Relaxed structures from a DFT study of the reaction (O)2Hf(NEtMe)2* + H2O → (O)2Hf(NEtMe)(OH)* + HNEtMe (co-reactant's ligand exchange; following O-H* + Hf(NEtMe)4 → O-Hf(NEtMe)3* + HNEtMe and then O-H* + O-Hf(NEtMe)3* → (O)2Hf(NEtMe)2* + HNEtMe; the grafted Hf is bonded to three O of the surface) on hydroxylated monoclinic HfO2(-111), with 2.3 terminal OH and 2.3 bridging OH per nm²

They can include metastable forms and reference structures, such as a clean host or a free molecule. Learned potentials proposed many of the starting structures, and made any amorphous part.

A slab (C6H28Hf37N2O79), relaxed in r2SCAN+rVV10 with the first 45 atoms held:
152
Lattice="11.8704 0 0 -4.9449 11.0328 0 0 0 27.5" pbc="T T F"
H 5.751 0.775 6.004
H 0.148 4.439 6
H 6.411 8.122 6.001
O 6.536 0.742 6.556
O 0.933 4.409 6.553
O 7.196 8.091 6.554
H 7.313 2.317 6.789
H 1.708 5.995 6.787
H -3.897 9.674 6.787
O 7.827 3.063 7.194
O 2.221 6.74 7.193
O -3.384 10.418 7.194
O 10.59 0.437 7.717
O 4.985 4.115 7.717
O -0.62 7.793 7.717
O 4.18 0.523 7.891
O -1.425 4.201 7.891
O 4.84 7.878 7.891
O 1.743 1.992 8.309
Hf 9.5 2.307 8.263
O 8.008 5.67 8.308
Hf 3.895 5.984 8.263
O 2.403 9.348 8.307
Hf -1.71 9.662 8.263
Hf 6.26 0.164 8.485
O 8.253 0.694 8.528
Hf 3.756 2.563 8.468
Hf 0.655 3.841 8.484
O 2.648 4.372 8.528
Hf -1.849 6.241 8.467
Hf 6.92 7.519 8.484
O -2.957 8.05 8.527
Hf 4.416 9.918 8.467
Hf 0.508 0.409 8.787
Hf 6.774 4.087 8.787
Hf 1.168 7.764 8.787
O 5.817 2.116 9.188
O 0.213 5.793 9.187
O 6.478 9.47 9.187
O -0.556 2.245 9.378
O 5.71 5.923 9.378
O 0.104 9.6 9.378
O 8.502 3.201 9.728
O 2.897 6.879 9.728
O -2.708 10.556 9.728
O 3.692 2.776 10.432
O -1.895 6.469 10.44
O 4.372 10.131 10.431
O 6.618 0.156 10.777
O 1.009 3.839 10.8
O 7.287 7.513 10.804
O 0.207 0.296 10.94
O 6.458 3.975 10.937
O 0.867 7.652 10.951
Hf 5.488 1.98 11.287
Hf -0.131 5.67 11.323
Hf 6.167 9.327 11.296
Hf -0.267 2.283 11.542
Hf 0.399 9.637 11.537
O 4.214 0.413 11.576
O -1.384 4.078 11.578
Hf 5.988 5.97 11.553
O 4.88 7.773 11.582
O 9.636 1.681 11.687
Hf 8.513 3.494 11.736
O 4.007 5.356 11.68
O -1.567 9.026 11.722
Hf 2.916 7.176 11.754
Hf -2.697 10.843 11.75
Hf 8.368 0.122 11.969
Hf 2.744 3.797 11.992
Hf -2.822 7.453 12.034
O 1.749 1.794 12.349
O 8.023 5.473 12.311
O 2.454 9.156 12.333
O 7.237 1.962 12.496
O -3.964 9.3 12.535
O 1.628 5.641 12.55
O 4.513 2.973 12.838
O 5.222 10.35 12.845
O -1.099 6.556 12.911
O 0.446 10.003 13.533
O -0.272 2.595 13.6
O 5.956 6.229 13.578
O 8.84 3.543 13.905
O 3.253 7.231 13.941
O -2.407 10.922 13.908
O 8.056 0.016 14.061
O 2.365 3.651 14.105
O -3.173 7.329 14.146
Hf 7.657 5.33 14.417
Hf 1.487 1.678 14.496
Hf 2.159 9.074 14.473
O 5.619 1.395 14.76
Hf 7.599 1.933 14.794
Hf 4.48 3.196 14.793
Hf 2.036 5.668 14.767
O 0.875 7.51 14.79
O 6.264 8.754 14.805
Hf -3.607 9.297 14.818
Hf 5.166 10.576 14.804
O 0.253 0.095 15.01
O 6.499 3.734 14.959
Hf -1.083 6.941 14.966
Hf -0.58 10.848 15.001
Hf -1.271 3.464 15.058
O 0.016 5.092 15.068
Hf 5.025 7.174 15.179
O 4.042 5.151 15.299
O -1.488 8.975 15.264
O 9.677 1.598 15.434
O 3.918 9.095 15.548
O 3.257 1.664 15.587
O 9.31 5.333 15.714
O 6.77 6.283 16.031
O 1.08 10.055 16.084
O 0.388 2.607 16.151
H 1.6 10.796 16.49
O 7.331 1.336 16.73
H 0.896 3.21 16.702
O -3.671 8.664 16.749
O 2.209 6.23 16.767
H 1.527 6.846 17.054
H 8.15 1.267 17.228
Hf 8.359 6.826 17.181
H 3.559 6.657 17.282
N -1.254 6.899 17.342
O 4.521 7.034 17.335
H -1.079 8.977 17.54
H -1.315 4.817 17.589
H 6.98 4.256 17.713
H 5.094 6.366 17.731
H 0.285 5.489 17.784
C -0.771 5.665 18.019
C -0.77 8.082 18.071
H 0.327 8.106 18.151
H 8.58 4.04 18.456
C 7.507 4.131 18.664
H 7.18 3.179 19.082
N 7.624 6.56 19.057
H -1.167 8.133 19.092
C -0.935 5.616 19.537
H 7.652 8.612 19.507
C 7.234 5.282 19.62
H -1.952 5.876 19.841
H -0.719 4.604 19.886
H 6.162 5.296 19.883
H -0.244 6.29 20.043
C 7.374 7.663 19.969
H 6.312 7.724 20.244
H 7.768 5.107 20.569
H 7.951 7.553 20.899

A slab (C6H28Hf37N2O79), relaxed in r2SCAN+rVV10 with the first 45 atoms held:
152
Lattice="11.8704 0 0 -4.9449 11.0328 0 0 0 27.5" pbc="T T F"
H 5.751 0.775 6.004
H 0.148 4.439 6
H 6.411 8.122 6.001
O 6.536 0.742 6.556
O 0.933 4.409 6.553
O 7.196 8.091 6.554
H 7.313 2.317 6.789
H 1.708 5.995 6.787
H -3.897 9.674 6.787
O 7.827 3.063 7.194
O 2.221 6.74 7.193
O -3.384 10.418 7.194
O 10.59 0.437 7.717
O 4.985 4.115 7.717
O -0.62 7.793 7.717
O 4.18 0.523 7.891
O -1.425 4.201 7.891
O 4.84 7.878 7.891
O 1.743 1.992 8.309
Hf 9.5 2.307 8.263
O 8.008 5.67 8.308
Hf 3.895 5.984 8.263
O 2.403 9.348 8.307
Hf -1.71 9.662 8.263
Hf 6.26 0.164 8.485
O 8.253 0.694 8.528
Hf 3.756 2.563 8.468
Hf 0.655 3.841 8.484
O 2.648 4.372 8.528
Hf -1.849 6.241 8.467
Hf 6.92 7.519 8.484
O -2.957 8.05 8.527
Hf 4.416 9.918 8.467
Hf 0.508 0.409 8.787
Hf 6.774 4.087 8.787
Hf 1.168 7.764 8.787
O 5.817 2.116 9.188
O 0.213 5.793 9.187
O 6.478 9.47 9.187
O -0.556 2.245 9.378
O 5.71 5.923 9.378
O 0.104 9.6 9.378
O 8.502 3.201 9.728
O 2.897 6.879 9.728
O -2.708 10.556 9.728
O 3.692 2.774 10.432
O -1.895 6.468 10.44
O 4.37 10.127 10.43
O 6.617 0.153 10.778
O 1.009 3.839 10.801
O 7.287 7.513 10.803
O 0.207 0.295 10.94
O 6.458 3.975 10.936
O 0.868 7.653 10.949
Hf 5.487 1.979 11.289
Hf -0.131 5.671 11.324
Hf 6.167 9.326 11.296
Hf -0.267 2.282 11.543
Hf 5.99 5.968 11.55
Hf 0.399 9.635 11.539
O 4.215 0.412 11.585
O -1.383 4.079 11.585
O 4.881 7.772 11.587
O 9.634 1.679 11.683
Hf 8.513 3.492 11.735
O 4.007 5.357 11.68
O -1.569 9.028 11.717
Hf 2.917 7.177 11.754
Hf -2.698 10.843 11.751
Hf 8.367 0.12 11.968
Hf 2.746 3.797 11.989
Hf -2.821 7.455 12.034
O 1.751 1.793 12.349
O 8.028 5.473 12.309
O 2.452 9.154 12.339
O 7.236 1.96 12.493
O 1.63 5.644 12.546
O -3.966 9.3 12.534
O 4.513 2.976 12.839
O 5.22 10.35 12.844
O -1.091 6.572 12.909
O 0.441 9.983 13.541
O -0.278 2.581 13.599
O 5.956 6.217 13.572
O 8.837 3.534 13.9
O -2.412 10.918 13.91
O 3.25 7.241 13.959
O 8.053 0.014 14.058
O 2.365 3.649 14.102
O -3.175 7.329 14.143
Hf 7.662 5.325 14.415
Hf 1.484 1.676 14.497
Hf 2.156 9.073 14.484
O 5.614 1.391 14.751
Hf 7.595 1.931 14.792
Hf 4.48 3.196 14.796
Hf 2.029 5.654 14.764
O 0.886 7.502 14.843
O 6.251 8.753 14.806
Hf -3.612 9.294 14.819
Hf 5.164 10.582 14.802
O 0.25 0.095 15.015
O 6.498 3.732 14.955
O 0.002 5.084 15.031
Hf -1.088 6.934 14.972
Hf -0.585 10.845 15.003
Hf -1.275 3.462 15.056
Hf 5.039 7.146 15.178
O 4.045 5.158 15.294
O -1.492 8.972 15.271
O 9.671 1.594 15.438
O 3.257 1.663 15.584
O 3.913 9.123 15.589
O 9.313 5.326 15.697
O 6.772 6.288 16.022
O 0.391 2.617 16.148
O 1.078 10.065 16.092
H 1.594 10.815 16.489
O 7.32 1.34 16.729
H 0.905 3.232 16.683
O 2.118 5.994 16.809
O -3.681 8.677 16.751
H 1.399 6.542 17.138
H 8.136 1.287 17.234
H 3.434 6.557 17.227
Hf 8.344 6.838 17.19
N -1.265 6.871 17.341
O 4.336 7.069 17.294
H 4.082 7.979 17.499
H -1.023 8.94 17.539
H 6.88 4.386 17.714
H -1.507 4.807 17.651
H 0.154 5.318 17.745
C -0.864 5.61 18.029
C -0.733 8.035 18.064
H 0.367 8.031 18.119
H 8.444 4.035 18.494
C 7.377 4.213 18.674
H 6.966 3.288 19.078
N 7.688 6.62 19.09
H -1.108 8.097 19.092
C 7.169 5.378 19.629
C -0.948 5.601 19.553
H 7.868 8.661 19.552
H 6.094 5.485 19.842
H -0.782 4.582 19.908
H -1.928 5.933 19.902
H -0.184 6.232 20.008
C 7.512 7.733 20.003
H 6.453 7.87 20.267
H 7.655 5.156 20.594
H 8.066 7.575 20.94

A slab (C6H28Hf37N2O79), relaxed in r2SCAN+rVV10 with the first 45 atoms held:
152
Lattice="11.8704 0 0 -4.9449 11.0328 0 0 0 27.5" pbc="T T F"
H 5.751 0.775 6.004
H 0.148 4.439 6
H 6.411 8.122 6.001
O 6.536 0.742 6.556
O 0.933 4.409 6.553
O 7.196 8.091 6.554
H 7.313 2.317 6.789
H 1.708 5.995 6.787
H -3.897 9.674 6.787
O 7.827 3.063 7.194
O 2.221 6.74 7.193
O -3.384 10.418 7.194
O 10.59 0.437 7.717
O 4.985 4.115 7.717
O -0.62 7.793 7.717
O 4.18 0.523 7.891
O -1.425 4.201 7.891
O 4.84 7.878 7.891
O 1.743 1.992 8.309
Hf 9.5 2.307 8.263
O 8.008 5.67 8.308
Hf 3.895 5.984 8.263
O 2.403 9.348 8.307
Hf -1.71 9.662 8.263
Hf 6.26 0.164 8.485
O 8.253 0.694 8.528
Hf 3.756 2.563 8.468
Hf 0.655 3.841 8.484
O 2.648 4.372 8.528
Hf -1.849 6.241 8.467
Hf 6.92 7.519 8.484
O -2.957 8.05 8.527
Hf 4.416 9.918 8.467
Hf 0.508 0.409 8.787
Hf 6.774 4.087 8.787
Hf 1.168 7.764 8.787
O 5.817 2.116 9.188
O 0.213 5.793 9.187
O 6.478 9.47 9.187
O -0.556 2.245 9.378
O 5.71 5.923 9.378
O 0.104 9.6 9.378
O 8.502 3.201 9.728
O 2.897 6.879 9.728
O -2.708 10.556 9.728
O 3.692 2.774 10.433
O -1.896 6.468 10.441
O 4.37 10.128 10.43
O 6.616 0.153 10.778
O 1.009 3.838 10.8
O 7.287 7.513 10.802
O 0.206 0.295 10.939
O 6.458 3.975 10.936
O 0.869 7.653 10.95
Hf 5.487 1.979 11.289
Hf -0.132 5.672 11.324
Hf 6.167 9.327 11.296
Hf -0.266 2.281 11.541
Hf 5.99 5.967 11.546
Hf 0.399 9.635 11.54
O 4.216 0.411 11.588
O -1.382 4.079 11.588
O 4.88 7.772 11.585
O 9.635 1.68 11.681
Hf 8.514 3.491 11.734
O 4.007 5.357 11.678
O -1.569 9.028 11.715
Hf 2.917 7.176 11.754
Hf -2.698 10.841 11.752
Hf 8.367 0.121 11.968
Hf 2.746 3.796 11.99
Hf -2.823 7.457 12.036
O 1.752 1.792 12.349
O 8.028 5.473 12.308
O 2.453 9.154 12.34
O 7.237 1.961 12.492
O 1.63 5.643 12.546
O -3.967 9.3 12.534
O 4.512 2.975 12.84
O 5.22 10.352 12.843
O -1.089 6.578 12.909
O 0.439 9.977 13.543
O -0.278 2.573 13.598
O 5.955 6.217 13.567
O 8.838 3.533 13.901
O -2.413 10.914 13.912
O 3.25 7.241 13.962
O 8.052 0.016 14.058
O 2.364 3.647 14.103
O -3.176 7.331 14.145
Hf 7.657 5.324 14.41
Hf 1.486 1.673 14.497
Hf 2.158 9.074 14.484
O 5.616 1.389 14.753
Hf 7.594 1.932 14.793
Hf 4.48 3.195 14.798
Hf 2.029 5.65 14.766
O 6.25 8.752 14.804
Hf -3.615 9.291 14.834
Hf 5.165 10.584 14.801
O 6.496 3.731 14.945
O 0.893 7.498 14.856
O 0.251 0.094 15.019
O -0.002 5.081 15.022
Hf -1.083 6.935 14.969
Hf -0.587 10.843 15.004
Hf -1.271 3.457 15.052
Hf 5.041 7.144 15.174
O 4.047 5.158 15.291
O -1.492 8.971 15.278
O 9.673 1.591 15.437
O 3.258 1.66 15.583
O 3.912 9.13 15.589
O 9.311 5.331 15.693
O 6.767 6.283 16.017
O 0.395 2.618 16.145
O 1.081 10.068 16.093
H 1.593 10.815 16.493
O 7.324 1.372 16.739
H 0.915 3.234 16.673
O 2.103 5.925 16.821
O -3.691 8.671 16.764
H 8.144 1.305 17.235
H 1.367 6.433 17.176
H 3.408 6.542 17.221
Hf 8.361 6.819 17.17
N -1.251 6.863 17.332
O 4.289 7.086 17.274
H 4.006 7.997 17.437
H -0.99 8.927 17.524
H -1.615 4.821 17.722
H 0.077 5.215 17.677
C -0.893 5.59 18.027
C -0.694 8.022 18.045
H 7.982 4.446 18.085
H 5.525 4.886 18.125
H 0.406 8.014 18.074
H 5.987 3.334 18.856
C 6.042 4.419 18.966
C 7.5 4.865 18.99
N 7.712 6.309 18.999
H -1.048 8.089 19.079
C -0.868 5.622 19.551
H 8.033 4.4 19.836
H -0.727 4.603 19.918
H 5.524 4.696 19.886
H -0.045 6.225 19.935
H -1.806 6.005 19.958
H 7.508 8.044 20.133
C 7.247 6.985 20.186
H 6.16 6.915 20.311
H 7.713 6.568 21.091

A slab (C6H28Hf37N2O79), relaxed in r2SCAN+rVV10 with the first 45 atoms held:
152
Lattice="11.8704 0 0 -4.9449 11.0328 0 0 0 27.5" pbc="T T F"
H 5.751 0.775 6.004
H 0.148 4.439 6
H 6.411 8.122 6.001
O 6.536 0.742 6.556
O 0.933 4.409 6.553
O 7.196 8.091 6.554
H 7.313 2.317 6.789
H 1.708 5.995 6.787
H -3.897 9.674 6.787
O 7.827 3.063 7.194
O 2.221 6.74 7.193
O -3.384 10.418 7.194
O 10.59 0.437 7.717
O 4.985 4.115 7.717
O -0.62 7.793 7.717
O 4.18 0.523 7.891
O -1.425 4.201 7.891
O 4.84 7.878 7.891
O 1.743 1.992 8.309
Hf 9.5 2.307 8.263
O 8.008 5.67 8.308
Hf 3.895 5.984 8.263
O 2.403 9.348 8.307
Hf -1.71 9.662 8.263
Hf 6.26 0.164 8.485
O 8.253 0.694 8.528
Hf 3.756 2.563 8.468
Hf 0.655 3.841 8.484
O 2.648 4.372 8.528
Hf -1.849 6.241 8.467
Hf 6.92 7.519 8.484
O -2.957 8.05 8.527
Hf 4.416 9.918 8.467
Hf 0.508 0.409 8.787
Hf 6.774 4.087 8.787
Hf 1.168 7.764 8.787
O 5.817 2.116 9.188
O 0.213 5.793 9.187
O 6.478 9.47 9.187
O -0.556 2.245 9.378
O 5.71 5.923 9.378
O 0.104 9.6 9.378
O 8.502 3.201 9.728
O 2.897 6.879 9.728
O -2.708 10.556 9.728
O 3.692 2.761 10.431
O -1.899 6.463 10.442
O 4.366 10.121 10.432
O 6.615 0.147 10.784
O 1.004 3.837 10.793
O 7.284 7.516 10.802
O 0.205 0.293 10.938
O 6.46 3.972 10.936
O 0.87 7.653 10.947
Hf 5.49 1.978 11.291
Hf -0.134 5.675 11.328
Hf 6.162 9.324 11.295
Hf -0.266 2.279 11.539
Hf 5.992 5.967 11.544
Hf 0.398 9.63 11.544
O 4.222 0.413 11.613
O -1.381 4.083 11.607
O 4.878 7.771 11.597
O 9.631 1.675 11.674
Hf 8.517 3.486 11.734
O 4.008 5.357 11.671
O -1.577 9.039 11.696
Hf -2.698 10.851 11.748
Hf 2.912 7.169 11.761
Hf 8.365 0.111 11.976
Hf 2.745 3.797 11.976
Hf -2.816 7.462 12.03
O 1.748 1.799 12.344
O 8.034 5.47 12.304
O 2.449 9.142 12.356
O 7.242 1.954 12.496
O 1.623 5.634 12.542
O -3.967 9.303 12.535
O 4.527 2.994 12.831
O 5.218 10.356 12.844
O -1.068 6.64 12.904
O -0.293 2.539 13.594
O 5.958 6.213 13.565
O 0.423 9.92 13.558
O 8.832 3.53 13.911
O -2.428 10.924 13.909
O 3.221 7.214 13.971
O 2.387 3.646 14.072
O -3.184 7.32 14.138
O 3.096 11.024 14.071
Hf 7.673 5.318 14.404
Hf 1.472 1.685 14.508
Hf 2.14 9.042 14.511
O 5.605 1.388 14.718
Hf 7.588 1.923 14.786
Hf 4.48 3.203 14.787
Hf 1.983 5.598 14.799
O 6.236 8.744 14.774
Hf -3.627 9.302 14.787
Hf 5.151 10.565 14.803
O -0.072 5.08 14.901
O 0.237 0.093 15.027
O 6.493 3.728 14.952
Hf -1.103 6.932 14.988
O 0.916 7.453 15.025
Hf -0.596 10.844 14.997
Hf -1.266 3.433 15.055
Hf 5.022 7.131 15.156
O -1.521 8.977 15.258
O 9.655 1.567 15.442
O 4.061 5.193 15.354
O 3.265 1.669 15.574
O 3.899 9.087 15.61
O 9.299 5.355 15.733
O 6.766 6.266 15.992
O 0.42 2.686 16.12
O 1.063 10.084 16.095
H 0.955 3.428 16.506
H 1.575 10.836 16.489
O 7.293 1.369 16.734
O 1.826 4.944 16.726
O -3.745 8.683 16.73
H 8.115 1.303 17.228
H 2.686 4.886 17.152
Hf 8.29 6.86 17.172
N -1.37 6.985 17.379
O 4.801 7.296 17.413
H -1.157 4.903 17.548
H 4.471 8.178 17.624
H -1.274 9.075 17.563
H 6.509 4.396 17.693
H 5.639 7.119 17.936
H 0.274 5.796 17.985
H 0.226 8.247 18.001
C -0.815 5.8 18.076
C -0.869 8.194 18.052
H 8.152 4.231 18.337
C 7.09 4.306 18.613
N 7.204 6.75 18.941
H 6.829 3.357 19.08
H -1.162 8.232 19.108
H 7.374 8.793 19.4
C -1.202 5.66 19.549
C 6.844 5.476 19.554
H -2.283 5.749 19.702
H -0.892 4.679 19.915
H 5.785 5.487 19.857
C 7.12 7.852 19.89
H -0.718 6.41 20.175
H 6.105 7.943 20.307
H 7.422 5.333 20.481
H 7.802 7.711 20.74

A slab (C6H26Hf37N2O78), relaxed in r2SCAN+rVV10 with the first 45 atoms held:
149
Lattice="11.8704 0 0 -4.9449 11.0328 0 0 0 27.5" pbc="T T F"
H 5.751 0.775 6.004
H 0.148 4.439 6
H 6.411 8.122 6.001
O 6.536 0.742 6.556
O 0.933 4.409 6.553
O 7.196 8.091 6.554
H 7.313 2.317 6.789
H 1.708 5.995 6.787
H -3.897 9.674 6.787
O 7.827 3.063 7.194
O 2.221 6.74 7.193
O -3.384 10.418 7.194
O 10.59 0.437 7.717
O 4.985 4.115 7.717
O -0.62 7.793 7.717
O 4.18 0.523 7.891
O -1.425 4.201 7.891
O 4.84 7.878 7.891
O 1.743 1.992 8.309
Hf 9.5 2.307 8.263
O 8.008 5.67 8.308
Hf 3.895 5.984 8.263
O 2.403 9.348 8.307
Hf -1.71 9.662 8.263
Hf 6.26 0.164 8.485
O 8.253 0.694 8.528
Hf 3.756 2.563 8.468
Hf 0.655 3.841 8.484
O 2.648 4.372 8.528
Hf -1.849 6.241 8.467
Hf 6.92 7.519 8.484
O -2.957 8.05 8.527
Hf 4.416 9.918 8.467
Hf 0.508 0.409 8.787
Hf 6.774 4.087 8.787
Hf 1.168 7.764 8.787
O 5.817 2.116 9.188
O 0.213 5.793 9.187
O 6.478 9.47 9.187
O -0.556 2.245 9.378
O 5.71 5.923 9.378
O 0.104 9.6 9.378
O 8.502 3.201 9.728
O 2.897 6.879 9.728
O -2.708 10.556 9.728
O 3.69 2.772 10.432
O -1.895 6.467 10.448
O 4.377 10.143 10.427
O 6.616 0.163 10.773
O 1.012 3.852 10.813
O 7.293 7.508 10.808
O 0.206 0.295 10.941
O 6.458 3.978 10.938
O 0.863 7.647 10.954
Hf 5.491 1.977 11.28
Hf -0.133 5.674 11.331
Hf 6.17 9.325 11.294
Hf -0.267 2.286 11.542
O 4.88 7.774 11.544
Hf 0.396 9.638 11.534
O 4.213 0.408 11.58
O -1.387 4.083 11.573
Hf 5.98 5.973 11.563
O 9.64 1.689 11.701
Hf 8.51 3.504 11.743
O 4.001 5.355 11.679
Hf 2.919 7.191 11.739
O -1.57 9.018 11.724
Hf -2.699 10.836 11.755
Hf 8.371 0.126 11.963
Hf 2.747 3.794 12.001
Hf -2.827 7.447 12.048
O 1.745 1.788 12.348
O 8.001 5.476 12.338
O 2.448 9.175 12.31
O 7.242 1.967 12.495
O -3.969 9.291 12.54
O 1.635 5.65 12.586
O 4.51 2.956 12.827
O 5.218 10.338 12.841
O -1.095 6.545 12.934
O 0.442 9.973 13.535
O -0.267 2.619 13.599
O 5.937 6.266 13.594
O 8.842 3.571 13.915
O 3.274 7.272 13.853
O -2.416 10.913 13.908
O 8.062 0.015 14.057
O 2.357 3.638 14.11
O -3.186 7.32 14.161
Hf 7.623 5.353 14.449
Hf 1.488 1.674 14.494
Hf 2.172 9.084 14.461
O 5.632 1.368 14.739
Hf 2.075 5.711 14.735
Hf 7.611 1.938 14.788
Hf 4.488 3.151 14.777
O 0.905 7.506 14.839
O 6.227 8.738 14.839
Hf -3.643 9.28 14.829
Hf 5.17 10.565 14.8
O 0.244 0.091 15.001
O 6.499 3.724 14.961
Hf -1.072 6.954 14.994
Hf -0.584 10.831 15.001
Hf -1.263 3.473 15.06
O 0.075 5.107 15.143
O 4.084 5.103 15.165
Hf 4.925 7.121 15.217
O -1.494 8.967 15.253
O 9.683 1.618 15.425
O 3.259 1.638 15.589
O 3.912 9.116 15.585
O 9.301 5.349 15.746
O 6.689 6.296 16.091
O 1.089 10.052 16.08
O 0.38 2.583 16.154
O 3.01 6.723 16.455
H 1.605 10.8 16.478
O 7.334 1.334 16.721
H 0.892 3.183 16.704
O -3.679 8.657 16.757
H 2.586 7.491 16.856
H 8.148 1.277 17.228
Hf 8.354 6.818 17.204
N -1.254 6.973 17.34
H -0.999 4.903 17.528
H -1.262 9.061 17.557
H 0.484 5.823 17.729
H 7.044 4.301 17.779
C -0.591 5.814 17.978
C -0.822 8.194 18.04
H 0.27 8.305 18.015
H 8.701 4.083 18.399
C 7.643 4.156 18.684
H 7.356 3.19 19.097
N 7.783 6.568 19.131
H -1.138 8.195 19.09
C -0.731 5.7 19.495
H 7.875 8.607 19.62
C 7.424 5.279 19.687
H -0.384 4.715 19.816
H -1.771 5.821 19.804
H 6.37 5.284 20.005
H -0.131 6.445 20.019
C 7.628 7.65 20.083
H 6.596 7.712 20.458
H 8.017 5.081 20.596
H 8.285 7.514 20.955

A slab (C3H19Hf37NO79), relaxed in r2SCAN+rVV10 with the first 45 atoms held:
139
Lattice="11.8704 0 0 -4.9449 11.0328 0 0 0 27.5" pbc="T T F"
H 5.751 0.775 6.004
H 0.148 4.439 6
H 6.411 8.122 6.001
O 6.536 0.742 6.556
O 0.933 4.409 6.553
O 7.196 8.091 6.554
H 7.313 2.317 6.789
H 1.708 5.995 6.787
H -3.897 9.674 6.787
O 7.827 3.063 7.194
O 2.221 6.74 7.193
O -3.384 10.418 7.194
O 10.59 0.437 7.717
O 4.985 4.115 7.717
O -0.62 7.793 7.717
O 4.18 0.523 7.891
O -1.425 4.201 7.891
O 4.84 7.878 7.891
O 1.743 1.992 8.309
Hf 9.5 2.307 8.263
O 8.008 5.67 8.308
Hf 3.895 5.984 8.263
O 2.403 9.348 8.307
Hf -1.71 9.662 8.263
Hf 6.26 0.164 8.485
O 8.253 0.694 8.528
Hf 3.756 2.563 8.468
Hf 0.655 3.841 8.484
O 2.648 4.372 8.528
Hf -1.849 6.241 8.467
Hf 6.92 7.519 8.484
O -2.957 8.05 8.527
Hf 4.416 9.918 8.467
Hf 0.508 0.409 8.787
Hf 6.774 4.087 8.787
Hf 1.168 7.764 8.787
O 5.817 2.116 9.188
O 0.213 5.793 9.187
O 6.478 9.47 9.187
O -0.556 2.245 9.378
O 5.71 5.923 9.378
O 0.104 9.6 9.378
O 8.502 3.201 9.728
O 2.897 6.879 9.728
O -2.708 10.556 9.728
O 3.695 2.766 10.433
O -1.909 6.457 10.437
O 4.367 10.125 10.435
O 6.617 0.148 10.786
O 1.003 3.832 10.789
O 7.283 7.511 10.794
O 0.206 0.296 10.941
O 6.463 3.972 10.934
O 0.87 7.655 10.945
Hf 5.489 1.978 11.296
Hf -0.132 5.671 11.318
Hf 6.163 9.327 11.299
Hf -0.267 2.279 11.544
Hf 5.995 5.962 11.521
Hf 0.399 9.632 11.544
O 4.221 0.416 11.611
O -1.384 4.084 11.612
O 4.884 7.769 11.601
O 9.628 1.676 11.677
Hf 8.516 3.486 11.74
O 4.014 5.356 11.668
O -1.577 9.043 11.695
Hf 2.909 7.166 11.76
Hf -2.701 10.853 11.753
Hf 8.366 0.109 11.985
Hf 2.745 3.798 11.98
Hf -2.822 7.468 12.025
O 1.751 1.807 12.349
O 8.02 5.469 12.326
O 2.456 9.141 12.354
O 7.242 1.95 12.504
O 1.621 5.628 12.528
O -3.963 9.301 12.525
O 4.531 3 12.844
O -1.071 6.655 12.871
O 5.22 10.357 12.852
O -0.297 2.528 13.596
O 5.954 6.21 13.558
O 0.442 9.94 13.552
O 8.82 3.536 13.919
O 3.218 7.194 13.942
O -2.43 10.934 13.911
O 2.398 3.659 14.083
O -3.178 7.315 14.144
O 3.1 11.009 14.09
Hf 7.669 5.319 14.436
Hf 1.468 1.688 14.516
Hf 2.154 9.037 14.509
O 5.605 1.403 14.729
O 6.261 8.739 14.748
Hf 7.589 1.919 14.798
Hf 4.478 3.21 14.805
O -0.088 5.075 14.836
Hf 1.973 5.6 14.809
Hf -3.612 9.301 14.822
Hf 5.162 10.547 14.817
Hf -1.09 6.926 14.933
O 0.242 0.091 15.044
O 6.489 3.742 14.97
O 0.914 7.456 14.977
Hf -0.594 10.847 14.992
Hf -1.271 3.428 15.06
Hf 5.047 7.118 15.076
O -1.497 8.994 15.236
O 9.657 1.559 15.432
O 4.042 5.228 15.414
O 3.265 1.678 15.576
O 3.934 9.014 15.595
O 9.293 5.333 15.746
O 0.413 2.702 16.118
O 6.719 6.309 16.058
O 1.061 10.064 16.095
H 0.924 3.463 16.508
H 1.572 10.808 16.504
O 7.295 1.365 16.737
O 1.708 4.988 16.73
O -3.72 8.672 16.737
O -1.367 7.028 17.089
Hf 8.38 6.83 17.171
H 8.101 1.306 17.256
H 2.513 4.925 17.251
H -0.999 7.847 17.439
H 7.676 4.131 17.941
H 9.374 4.41 18.433
C 8.358 4.216 18.796
N 7.886 6.603 19.119
H 8.369 3.241 19.283
H 7.441 8.619 19.491
C 7.909 5.304 19.762
C 7.448 7.66 20.011
H 6.908 5.056 20.15
H 6.433 7.471 20.389
H 8.583 5.322 20.632
H 8.11 7.749 20.883
